Relaxed structures: P63/mmc Ti3AlC2(0001) on P4/mbm Nb3B2(100)

12 cells of Ti3AlC2(0001) on 5 of Nb3B2(100), with [11-20] along [010]; the film is strained by +3.2% and +1.0% in the plane and −1.1% along its normal. The learned potential PET-MAD placed the film on the substrate, for up to three pairs of terminations. DFT then relaxed up to 6 Å on each side of the interface, with the rest of the substrate held and the rest of the film rigid, and the same atoms of each slab alone.

The interface (24 Al, 40 B, 48 C, 60 Nb and 72 Ti atoms), relaxed in r2SCAN+rVV10:
244
Lattice="0 6.195 0 -16.445 0 0 0 0 43.2" pbc="T T F"
Nb -13.157 0.138 6.872
Nb -9.868 0.138 6.872
Nb -6.579 0.138 6.872
Nb -3.29 0.138 6.872
Nb -0.001 0.138 6.872
B -13.156 2.314 7.69
B -9.867 2.314 7.69
B -6.578 2.314 7.69
B -3.289 2.314 7.69
B 0 2.314 7.69
Nb -14.799 4.157 7.947
Nb -11.51 4.157 7.947
Nb -8.221 4.157 7.947
Nb -4.932 4.157 7.947
Nb -1.643 4.157 7.947
Nb -14.8 1.044 8.831
Nb -11.511 1.044 8.831
Nb -8.222 1.044 8.831
Nb -4.933 1.044 8.831
Nb -1.644 1.044 8.831
B -13.157 5.496 9.212
B -9.868 5.496 9.212
B -6.579 5.496 9.212
B -3.29 5.496 9.212
B -0.001 5.496 9.212
Nb -13.156 3.108 9.901
Nb -9.867 3.108 9.901
Nb -6.578 3.108 9.901
Nb -3.289 3.108 9.901
Nb 0 3.108 9.901
B -13.156 0.637 10.589
B -9.867 0.637 10.589
B -6.578 0.637 10.589
B -3.289 0.637 10.589
B 0 0.637 10.589
Nb -14.8 5.087 11.011
Nb -11.511 5.087 11.011
Nb -8.222 5.087 11.011
Nb -4.933 5.087 11.011
Nb -1.644 5.087 11.011
Nb -14.8 1.992 11.911
Nb -11.511 1.992 11.911
Nb -8.222 1.992 11.911
Nb -4.933 1.992 11.911
Nb -1.644 1.992 11.911
B -13.156 3.752 12.345
B -9.867 3.752 12.345
B -6.578 3.752 12.345
B -3.289 3.752 12.345
B 0 3.752 12.345
Nb -13.156 0 12.998
Nb -9.867 0 12.998
Nb -6.578 0 12.998
Nb -3.289 0 12.998
Nb 0 0 12.998
B -6.578 2.447 13.632
B -13.152 2.452 13.648
B -9.866 2.451 13.66
B -3.29 2.452 13.661
B -0.006 2.454 13.652
Nb -14.802 4.217 14.118
Nb -11.508 4.22 14.138
Nb -8.233 4.225 14.125
Nb -4.925 4.226 14.128
Nb -1.646 4.224 14.143
Nb -14.803 1.081 14.936
Nb -11.505 1.09 14.961
Nb -8.229 1.09 14.967
Nb -4.926 1.09 14.966
Nb -1.651 1.093 14.97
B -13.151 5.522 15.473
B -9.873 5.537 15.53
B -6.58 5.542 15.487
B -3.286 5.545 15.536
B -0.008 5.528 15.482
Nb -6.58 3.085 16.013
Nb -16.441 3.102 16.104
Nb -13.165 3.09 16.084
Nb -9.876 3.122 16.132
Nb -3.284 3.125 16.129
B -13.15 0.678 16.637
B -0.005 0.685 16.644
B -9.866 0.697 16.695
B -6.579 0.677 16.698
B -3.3 0.712 16.704
Nb -14.796 5.123 17.205
Nb -11.553 5.207 17.341
Nb -8.194 5.162 17.315
Nb -4.968 5.159 17.301
Nb -1.626 5.223 17.369
Nb -14.791 1.769 17.916
Nb -11.46 1.983 17.978
Nb -8.242 2.003 17.967
Nb -4.948 2.003 17.968
Nb -1.678 2.017 17.999
B -6.59 3.659 18.159
B -16.33 3.639 18.422
B -13.239 3.569 18.372
B -9.977 3.812 18.501
B -3.225 3.8 18.466
Ti -6.64 0.952 20.218
Ti -9.454 5.606 20.195
Ti -3.815 5.621 20.205
Ti -6.675 4.043 20.288
Ti -1.189 4.041 20.276
Ti -12.082 4.058 20.275
Ti -14.909 5.61 20.28
Ti -12.172 0.961 20.351
Ti -1.135 0.974 20.37
Ti -3.808 2.538 20.388
Ti -14.913 2.618 20.368
Ti -9.446 2.562 20.38
C -13.988 0.979 21.347
C -8.476 0.958 21.318
C -5.723 2.505 21.324
C -5.695 5.612 21.273
C -2.957 0.955 21.38
C -11.248 2.511 21.398
C -0.268 2.535 21.43
C -13.948 4.108 21.377
C -8.49 4.096 21.364
C -2.988 4.099 21.412
C -11.209 5.627 21.357
C -0.238 5.612 21.356
Ti -10.298 0.958 22.643
Ti -4.822 0.959 22.618
Ti -7.561 2.508 22.631
Ti -10.309 4.089 22.65
Ti -4.826 4.085 22.632
Ti -13.048 5.619 22.639
Ti -7.573 5.623 22.604
Ti -2.079 5.616 22.648
Ti -15.779 0.974 22.654
Ti -13.05 2.531 22.655
Ti -2.068 2.527 22.675
Ti -15.791 4.082 22.658
C -12.134 0.975 23.93
C -6.652 0.972 23.908
C -1.171 0.974 23.941
C -14.874 2.523 23.933
C -9.391 2.521 23.923
C -3.917 2.522 23.925
C -12.136 4.076 23.927
C -6.654 4.071 23.913
C -1.168 4.074 23.935
C -14.875 5.623 23.932
C -9.39 5.62 23.919
C -3.917 5.62 23.919
Ti -13.958 0.974 24.98
Ti -8.476 0.974 24.98
Ti -2.995 0.974 24.98
Ti -11.217 2.523 24.98
Ti -5.736 2.523 24.98
Ti -0.254 2.523 24.98
Ti -13.958 4.072 24.98
Ti -8.476 4.072 24.98
Ti -2.995 4.072 24.98
Ti -11.217 5.62 24.98
Ti -5.736 5.62 24.98
Ti -0.254 5.62 24.98
Al -15.78 0.975 27.247
Al -10.298 0.975 27.247
Al -4.817 0.975 27.247
Al -13.039 2.524 27.247
Al -7.558 2.524 27.247
Al -2.076 2.524 27.247
Al -15.78 4.073 27.247
Al -10.298 4.073 27.247
Al -4.817 4.073 27.247
Al -13.039 5.621 27.247
Al -7.558 5.621 27.247
Al -2.076 5.621 27.247
Ti -13.958 0.974 29.514
Ti -8.476 0.974 29.514
Ti -2.995 0.974 29.514
Ti -11.217 2.523 29.514
Ti -5.736 2.523 29.514
Ti -0.254 2.523 29.514
Ti -13.958 4.072 29.514
Ti -8.476 4.072 29.514
Ti -2.995 4.072 29.514
Ti -11.217 5.62 29.514
Ti -5.736 5.62 29.514
Ti -0.254 5.62 29.514
C -12.133 0.974 30.567
C -6.651 0.974 30.567
C -1.169 0.974 30.567
C -14.873 2.522 30.567
C -9.392 2.522 30.567
C -3.91 2.522 30.567
C -12.133 4.071 30.567
C -6.651 4.071 30.567
C -1.169 4.071 30.567
C -14.873 5.62 30.567
C -9.392 5.62 30.567
C -3.91 5.62 30.567
Ti -15.789 0.973 31.842
Ti -10.307 0.973 31.842
Ti -4.825 0.973 31.842
Ti -13.048 2.522 31.842
Ti -7.566 2.522 31.842
Ti -2.084 2.522 31.842
Ti -15.789 4.071 31.842
Ti -10.307 4.071 31.842
Ti -4.825 4.071 31.842
Ti -13.048 5.619 31.842
Ti -7.566 5.619 31.842
Ti -2.084 5.619 31.842
C -13.957 0.972 33.115
C -8.475 0.972 33.115
C -2.994 0.972 33.115
C -11.216 2.521 33.115
C -5.734 2.521 33.115
C -0.253 2.521 33.115
C -13.957 4.07 33.115
C -8.475 4.07 33.115
C -2.994 4.07 33.115
C -11.216 5.619 33.115
C -5.734 5.619 33.115
C -0.253 5.619 33.115
Ti -12.132 0.973 34.176
Ti -6.65 0.973 34.176
Ti -1.169 0.973 34.176
Ti -14.873 2.522 34.176
Ti -9.391 2.522 34.176
Ti -3.909 2.522 34.176
Ti -12.132 4.07 34.176
Ti -6.65 4.07 34.176
Ti -1.169 4.07 34.176
Ti -14.873 5.619 34.176
Ti -9.391 5.619 34.176
Ti -3.909 5.619 34.176
Al -15.791 0.976 36.398
Al -10.309 0.976 36.398
Al -4.827 0.976 36.398
Al -13.05 2.525 36.398
Al -7.568 2.525 36.398
Al -2.086 2.525 36.398
Al -15.791 4.074 36.398
Al -10.309 4.074 36.398
Al -4.827 4.074 36.398
Al -13.05 5.623 36.398
Al -7.568 5.623 36.398
Al -2.086 5.623 36.398

The strained slab of P63/mmc Ti3AlC2(0001) alone (24 Al, 48 C and 72 Ti atoms), relaxed in r2SCAN+rVV10:
144
Lattice="0 6.195 0 -16.445 0 0 0 0 30.24" pbc="T T F"
Ti -12.143 0.95 7.077
Ti -6.661 0.95 7.077
Ti -1.18 0.95 7.077
Ti -14.884 2.498 7.077
Ti -9.402 2.498 7.077
Ti -3.92 2.498 7.077
Ti -12.143 4.047 7.077
Ti -6.661 4.047 7.077
Ti -1.18 4.047 7.077
Ti -14.884 5.596 7.077
Ti -9.402 5.596 7.077
Ti -3.92 5.596 7.077
C -13.964 0.95 8.055
C -8.482 0.95 8.054
C -3.001 0.95 8.054
C -11.223 2.498 8.054
C -5.741 2.498 8.055
C -0.26 2.498 8.054
C -13.964 4.047 8.055
C -8.482 4.047 8.054
C -3.001 4.047 8.054
C -11.223 5.596 8.054
C -5.741 5.596 8.055
C -0.26 5.596 8.054
Ti -15.793 0.95 9.386
Ti -10.312 0.95 9.386
Ti -4.83 0.95 9.386
Ti -13.053 2.498 9.386
Ti -7.571 2.498 9.386
Ti -2.089 2.498 9.386
Ti -15.793 4.047 9.386
Ti -10.312 4.047 9.386
Ti -4.83 4.047 9.386
Ti -13.053 5.596 9.386
Ti -7.571 5.596 9.386
Ti -2.089 5.596 9.386
C -12.141 0.95 10.653
C -6.66 0.95 10.653
C -1.178 0.95 10.653
C -14.882 2.498 10.653
C -9.4 2.498 10.653
C -3.919 2.498 10.653
C -12.141 4.047 10.653
C -6.66 4.047 10.653
C -1.178 4.047 10.653
C -14.882 5.596 10.653
C -9.4 5.596 10.653
C -3.919 5.596 10.653
Ti -13.964 0.95 11.706
Ti -8.482 0.95 11.706
Ti -3.001 0.95 11.706
Ti -11.223 2.498 11.706
Ti -5.742 2.498 11.706
Ti -0.26 2.498 11.706
Ti -13.964 4.047 11.706
Ti -8.482 4.047 11.706
Ti -3.001 4.047 11.706
Ti -11.223 5.596 11.706
Ti -5.742 5.596 11.706
Ti -0.26 5.596 11.706
Al -15.786 0.951 13.972
Al -10.304 0.951 13.972
Al -4.823 0.951 13.972
Al -13.045 2.499 13.972
Al -7.564 2.499 13.972
Al -2.082 2.499 13.972
Al -15.786 4.048 13.972
Al -10.304 4.048 13.972
Al -4.823 4.048 13.972
Al -13.045 5.597 13.972
Al -7.564 5.597 13.972
Al -2.082 5.597 13.972
Ti -13.964 0.95 16.239
Ti -8.482 0.95 16.239
Ti -3.001 0.95 16.239
Ti -11.223 2.498 16.239
Ti -5.742 2.498 16.239
Ti -0.26 2.498 16.239
Ti -13.964 4.047 16.239
Ti -8.482 4.047 16.239
Ti -3.001 4.047 16.239
Ti -11.223 5.596 16.239
Ti -5.742 5.596 16.239
Ti -0.26 5.596 16.239
C -12.139 0.949 17.292
C -6.657 0.949 17.292
C -1.175 0.949 17.292
C -14.879 2.498 17.292
C -9.398 2.498 17.292
C -3.916 2.498 17.292
C -12.139 4.047 17.292
C -6.657 4.047 17.292
C -1.175 4.047 17.292
C -14.879 5.595 17.292
C -9.398 5.595 17.292
C -3.916 5.595 17.292
Ti -15.794 0.948 18.567
Ti -10.313 0.948 18.567
Ti -4.831 0.948 18.567
Ti -13.053 2.497 18.567
Ti -7.572 2.497 18.567
Ti -2.09 2.497 18.567
Ti -15.794 4.046 18.567
Ti -10.313 4.046 18.567
Ti -4.831 4.046 18.567
Ti -13.053 5.595 18.567
Ti -7.572 5.595 18.567
Ti -2.09 5.595 18.567
C -13.963 0.948 19.84
C -8.481 0.948 19.84
C -2.999 0.948 19.84
C -11.222 2.496 19.84
C -5.74 2.496 19.84
C -0.259 2.496 19.84
C -13.963 4.045 19.84
C -8.481 4.045 19.84
C -2.999 4.045 19.84
C -11.222 5.594 19.84
C -5.74 5.594 19.84
C -0.259 5.594 19.84
Ti -12.138 0.948 20.902
Ti -6.656 0.948 20.902
Ti -1.174 0.948 20.902
Ti -14.879 2.497 20.902
Ti -9.397 2.497 20.902
Ti -3.915 2.497 20.902
Ti -12.138 4.046 20.902
Ti -6.656 4.046 20.902
Ti -1.174 4.046 20.902
Ti -14.879 5.595 20.902
Ti -9.397 5.595 20.902
Ti -3.915 5.595 20.902
Al -15.796 0.952 23.124
Al -10.315 0.952 23.124
Al -4.833 0.952 23.124
Al -13.056 2.501 23.124
Al -7.574 2.501 23.124
Al -2.092 2.501 23.124
Al -15.796 4.049 23.124
Al -10.315 4.049 23.124
Al -4.833 4.049 23.124
Al -13.056 5.598 23.124
Al -7.574 5.598 23.124
Al -2.092 5.598 23.124

The interface (24 Al, 40 B, 48 C, 60 Nb and 72 Ti atoms), relaxed in r2SCAN+rVV10:
244
Lattice="0 6.195 0 -16.445 0 0 0 0 43.2" pbc="T T F"
B -13.161 2.503 7.29
B -9.872 2.503 7.29
B -6.583 2.503 7.29
B -3.294 2.503 7.29
B -0.005 2.503 7.29
Nb -14.803 4.107 7.527
Nb -11.514 4.107 7.527
Nb -8.225 4.107 7.527
Nb -4.936 4.107 7.527
Nb -1.647 4.107 7.527
Nb -14.803 1.064 8.289
Nb -11.514 1.064 8.289
Nb -8.225 1.064 8.289
Nb -4.936 1.064 8.289
Nb -1.647 1.064 8.289
B -13.157 5.501 8.819
B -9.868 5.501 8.819
B -6.579 5.501 8.819
B -3.29 5.501 8.819
B -0.001 5.501 8.819
Nb -13.156 3.086 9.491
Nb -9.867 3.086 9.491
Nb -6.578 3.086 9.491
Nb -3.289 3.086 9.491
Nb 0 3.086 9.491
B -13.157 0.643 10.067
B -9.868 0.643 10.067
B -6.579 0.643 10.067
B -3.29 0.643 10.067
B -0.001 0.643 10.067
Nb -14.8 5.101 10.567
Nb -11.511 5.101 10.567
Nb -8.222 5.101 10.567
Nb -4.933 5.101 10.567
Nb -1.644 5.101 10.567
Nb -14.8 1.97 11.423
Nb -11.511 1.97 11.423
Nb -8.222 1.97 11.423
Nb -4.933 1.97 11.423
Nb -1.644 1.97 11.423
B -13.155 3.756 11.911
B -9.866 3.756 11.911
B -6.577 3.756 11.911
B -3.288 3.756 11.911
B 0.001 3.756 11.911
Nb -13.156 0 12.531
Nb -9.867 0 12.531
Nb -6.578 0 12.531
Nb -3.289 0 12.531
Nb 0 0 12.531
B -13.156 2.443 13.185
B -9.867 2.443 13.185
B -6.578 2.443 13.185
B -3.289 2.443 13.185
B 0 2.443 13.185
Nb -14.802 4.193 13.631
Nb -11.504 4.195 13.646
Nb -4.935 4.202 13.649
Nb -1.647 4.198 13.641
Nb -8.221 4.204 13.658
Nb -14.804 1.08 14.483
Nb -11.497 1.085 14.511
Nb -8.219 1.101 14.539
Nb -4.935 1.103 14.524
Nb -1.653 1.093 14.504
B -13.148 5.525 14.946
B -9.857 5.538 15.006
B -6.582 5.546 14.996
B -3.279 5.544 14.979
B -0.021 5.532 14.954
Nb -13.145 3.059 15.592
Nb -6.584 3.099 15.646
Nb -3.282 3.088 15.635
Nb -0.018 3.058 15.613
Nb -9.85 3.074 15.656
B -13.155 0.63 16.259
B -0.017 0.633 16.302
B -6.575 0.684 16.331
B -3.268 0.661 16.326
B -9.864 0.663 16.367
Nb -14.823 5.064 16.659
Nb -11.511 5.085 16.732
Nb -4.916 5.136 16.716
Nb -1.637 5.097 16.734
Nb -8.219 5.135 16.775
Nb -14.813 1.947 17.46
Nb -11.546 1.957 17.553
Nb -4.9 2.003 17.555
Nb -1.639 1.959 17.581
Nb -8.204 1.997 17.682
B -13.189 3.785 17.862
B -0.011 3.785 17.927
B -9.845 3.826 17.976
B -3.24 3.841 17.976
B -6.556 3.853 17.981
Nb -13.32 6.08 18.605
Nb -6.432 0.02 18.779
Nb -16.339 6.046 18.816
Nb -10.102 6.064 18.947
Nb -3.139 6.175 18.885
Al -14.78 3.978 19.43
Al -4.837 4.36 19.35
Al -1.497 4.084 19.638
Al -8.091 4.332 19.627
Al -12.042 4.06 19.717
Al -9.951 2.633 19.843
Al -6.285 2.474 19.924
Al -3.562 2.364 19.957
Al -12.049 1.357 20.237
Al -14.73 1.569 20.181
Al -8.264 0.931 20.324
Al -1.091 1.534 20.259
Ti -4.971 1.05 22.139
Ti -4.969 4.105 22.138
Ti -2.196 5.734 22.129
Ti -13.172 5.755 22.102
Ti -10.383 1.083 22.245
Ti -15.971 4.111 22.174
Ti -10.442 4.168 22.195
Ti -15.997 1.056 22.343
Ti -13.207 2.65 22.252
Ti -7.75 2.639 22.265
Ti -2.24 2.627 22.294
Ti -7.712 5.647 22.268
C -3.163 1.046 23.246
C -5.88 2.587 23.242
C -14.144 4.196 23.205
C -3.165 4.188 23.227
C -11.371 5.719 23.215
C -5.87 5.691 23.199
C -14.108 1.066 23.262
C -8.598 1.053 23.313
C -11.358 2.636 23.272
C -0.416 2.624 23.323
C -8.655 4.16 23.303
C -0.43 5.672 23.255
Ti -12.283 1.064 24.529
Ti -6.787 1.058 24.54
Ti -4.077 2.607 24.536
Ti -12.287 4.18 24.525
Ti -1.33 4.17 24.546
Ti -15.016 5.697 24.53
Ti -4.063 5.704 24.506
Ti -1.348 1.054 24.569
Ti -15.022 2.621 24.562
Ti -9.547 2.619 24.562
Ti -6.784 4.148 24.55
Ti -9.547 5.709 24.556
C -15.937 1.063 25.822
C -10.455 1.063 25.822
C -4.974 1.063 25.822
C -13.196 2.611 25.822
C -7.715 2.611 25.822
C -2.233 2.611 25.822
C -15.937 4.16 25.822
C -10.455 4.16 25.822
C -4.974 4.16 25.822
C -13.196 5.709 25.822
C -7.715 5.709 25.822
C -2.233 5.709 25.822
Ti -14.112 1.063 26.875
Ti -8.63 1.063 26.875
Ti -3.148 1.063 26.875
Ti -11.371 2.612 26.875
Ti -5.889 2.612 26.875
Ti -0.408 2.612 26.875
Ti -14.112 4.161 26.875
Ti -8.63 4.161 26.875
Ti -3.148 4.161 26.875
Ti -11.371 5.71 26.875
Ti -5.889 5.71 26.875
Ti -0.408 5.71 26.875
Al -12.286 1.063 29.143
Al -6.804 1.063 29.143
Al -1.323 1.063 29.143
Al -15.027 2.611 29.143
Al -9.545 2.611 29.143
Al -4.064 2.611 29.143
Al -12.286 4.16 29.143
Al -6.804 4.16 29.143
Al -1.323 4.16 29.143
Al -15.027 5.709 29.143
Al -9.545 5.709 29.143
Al -4.064 5.709 29.143
Ti -14.112 1.064 31.41
Ti -8.63 1.064 31.41
Ti -3.148 1.064 31.41
Ti -11.371 2.613 31.41
Ti -5.889 2.613 31.41
Ti -0.407 2.613 31.41
Ti -14.112 4.162 31.41
Ti -8.63 4.162 31.41
Ti -3.148 4.162 31.41
Ti -11.371 5.711 31.41
Ti -5.889 5.711 31.41
Ti -0.407 5.711 31.41
C -15.936 1.064 32.459
C -10.455 1.064 32.459
C -4.973 1.064 32.459
C -13.196 2.613 32.459
C -7.714 2.613 32.459
C -2.232 2.613 32.459
C -15.936 4.162 32.459
C -10.455 4.162 32.459
C -4.973 4.162 32.459
C -13.196 5.711 32.459
C -7.714 5.711 32.459
C -2.232 5.711 32.459
Ti -12.283 1.066 33.715
Ti -6.801 1.066 33.715
Ti -1.319 1.066 33.715
Ti -15.023 2.615 33.715
Ti -9.542 2.615 33.715
Ti -4.06 2.615 33.715
Ti -12.283 4.164 33.715
Ti -6.801 4.164 33.715
Ti -1.319 4.164 33.715
Ti -15.023 5.712 33.715
Ti -9.542 5.712 33.715
Ti -4.06 5.712 33.715
C -14.111 1.063 35.044
C -8.629 1.063 35.044
C -3.147 1.063 35.044
C -11.37 2.612 35.044
C -5.888 2.612 35.044
C -0.406 2.612 35.044
C -14.111 4.16 35.044
C -8.629 4.16 35.044
C -3.147 4.16 35.044
C -11.37 5.709 35.044
C -5.888 5.709 35.044
C -0.406 5.709 35.044
Ti -15.931 1.064 35.998
Ti -10.449 1.064 35.998
Ti -4.968 1.064 35.998
Ti -13.19 2.613 35.998
Ti -7.708 2.613 35.998
Ti -2.227 2.613 35.998
Ti -15.931 4.162 35.998
Ti -10.449 4.162 35.998
Ti -4.968 4.162 35.998
Ti -13.19 5.711 35.998
Ti -7.708 5.711 35.998
Ti -2.227 5.711 35.998

The strained slab of P63/mmc Ti3AlC2(0001) alone (24 Al, 48 C and 72 Ti atoms), relaxed in r2SCAN+rVV10:
144
Lattice="0 6.195 0 -16.445 0 0 0 0 30.24" pbc="T T F"
Al -12.268 1.035 7.111
Al -6.786 1.035 7.111
Al -1.304 1.035 7.111
Al -15.008 2.584 7.111
Al -9.527 2.584 7.111
Al -4.045 2.584 7.111
Al -12.268 4.133 7.111
Al -6.786 4.133 7.111
Al -1.304 4.133 7.111
Al -15.008 5.681 7.111
Al -9.527 5.681 7.111
Al -4.045 5.681 7.111
Ti -15.932 1.035 9.32
Ti -10.45 1.035 9.32
Ti -4.968 1.035 9.32
Ti -13.191 2.584 9.32
Ti -7.709 2.584 9.32
Ti -2.228 2.584 9.32
Ti -15.932 4.133 9.32
Ti -10.45 4.133 9.32
Ti -4.968 4.133 9.32
Ti -13.191 5.681 9.32
Ti -7.709 5.681 9.32
Ti -2.228 5.681 9.32
C -14.108 1.035 10.388
C -8.626 1.035 10.388
C -3.145 1.035 10.388
C -11.367 2.584 10.388
C -5.886 2.584 10.388
C -0.404 2.584 10.388
C -14.108 4.133 10.388
C -8.626 4.133 10.388
C -3.145 4.133 10.388
C -11.367 5.681 10.388
C -5.886 5.681 10.388
C -0.404 5.681 10.388
Ti -12.279 1.035 11.661
Ti -6.797 1.035 11.661
Ti -1.315 1.035 11.661
Ti -15.02 2.584 11.661
Ti -9.538 2.584 11.661
Ti -4.056 2.584 11.661
Ti -12.279 4.132 11.661
Ti -6.797 4.132 11.661
Ti -1.315 4.132 11.661
Ti -15.02 5.681 11.661
Ti -9.538 5.681 11.661
Ti -4.056 5.681 11.661
C -15.93 1.035 12.947
C -10.449 1.035 12.947
C -4.967 1.035 12.947
C -13.189 2.583 12.947
C -7.708 2.583 12.947
C -2.226 2.583 12.947
C -15.93 4.132 12.947
C -10.449 4.132 12.947
C -4.967 4.132 12.947
C -13.189 5.681 12.947
C -7.708 5.681 12.947
C -2.226 5.681 12.947
Ti -14.105 1.036 14
Ti -8.623 1.036 14
Ti -3.141 1.036 14
Ti -11.364 2.584 14
Ti -5.882 2.584 14
Ti -0.401 2.584 14
Ti -14.105 4.133 14
Ti -8.623 4.133 14
Ti -3.141 4.133 14
Ti -11.364 5.682 14
Ti -5.882 5.682 14
Ti -0.401 5.682 14
Al -12.279 1.035 16.268
Al -6.798 1.035 16.268
Al -1.316 1.035 16.268
Al -15.02 2.584 16.268
Al -9.538 2.584 16.268
Al -4.057 2.584 16.268
Al -12.279 4.132 16.268
Al -6.798 4.132 16.268
Al -1.316 4.132 16.268
Al -15.02 5.681 16.268
Al -9.538 5.681 16.268
Al -4.057 5.681 16.268
Ti -14.105 1.036 18.535
Ti -8.623 1.036 18.535
Ti -3.141 1.036 18.535
Ti -11.364 2.585 18.535
Ti -5.882 2.585 18.535
Ti -0.401 2.585 18.535
Ti -14.105 4.134 18.535
Ti -8.623 4.134 18.535
Ti -3.141 4.134 18.535
Ti -11.364 5.683 18.535
Ti -5.882 5.683 18.535
Ti -0.401 5.683 18.535
C -15.929 1.036 19.584
C -10.448 1.036 19.584
C -4.966 1.036 19.584
C -13.189 2.585 19.584
C -7.707 2.585 19.584
C -2.225 2.585 19.584
C -15.929 4.134 19.584
C -10.448 4.134 19.584
C -4.966 4.134 19.584
C -13.189 5.683 19.584
C -7.707 5.683 19.584
C -2.225 5.683 19.584
Ti -12.276 1.038 20.84
Ti -6.794 1.038 20.84
Ti -1.312 1.038 20.84
Ti -15.017 2.587 20.84
Ti -9.535 2.587 20.84
Ti -4.053 2.587 20.84
Ti -12.276 4.136 20.84
Ti -6.794 4.136 20.84
Ti -1.312 4.136 20.84
Ti -15.017 5.684 20.84
Ti -9.535 5.684 20.84
Ti -4.053 5.684 20.84
C -14.104 1.035 22.169
C -8.622 1.035 22.169
C -3.14 1.035 22.169
C -11.363 2.584 22.169
C -5.881 2.584 22.169
C -0.4 2.584 22.169
C -14.104 4.132 22.169
C -8.622 4.132 22.169
C -3.14 4.132 22.169
C -11.363 5.681 22.169
C -5.881 5.681 22.169
C -0.4 5.681 22.169
Ti -15.924 1.036 23.123
Ti -10.442 1.036 23.123
Ti -4.961 1.036 23.123
Ti -13.183 2.585 23.123
Ti -7.702 2.585 23.123
Ti -2.22 2.585 23.123
Ti -15.924 4.134 23.123
Ti -10.442 4.134 23.123
Ti -4.961 4.134 23.123
Ti -13.183 5.683 23.123
Ti -7.702 5.683 23.123
Ti -2.22 5.683 23.123
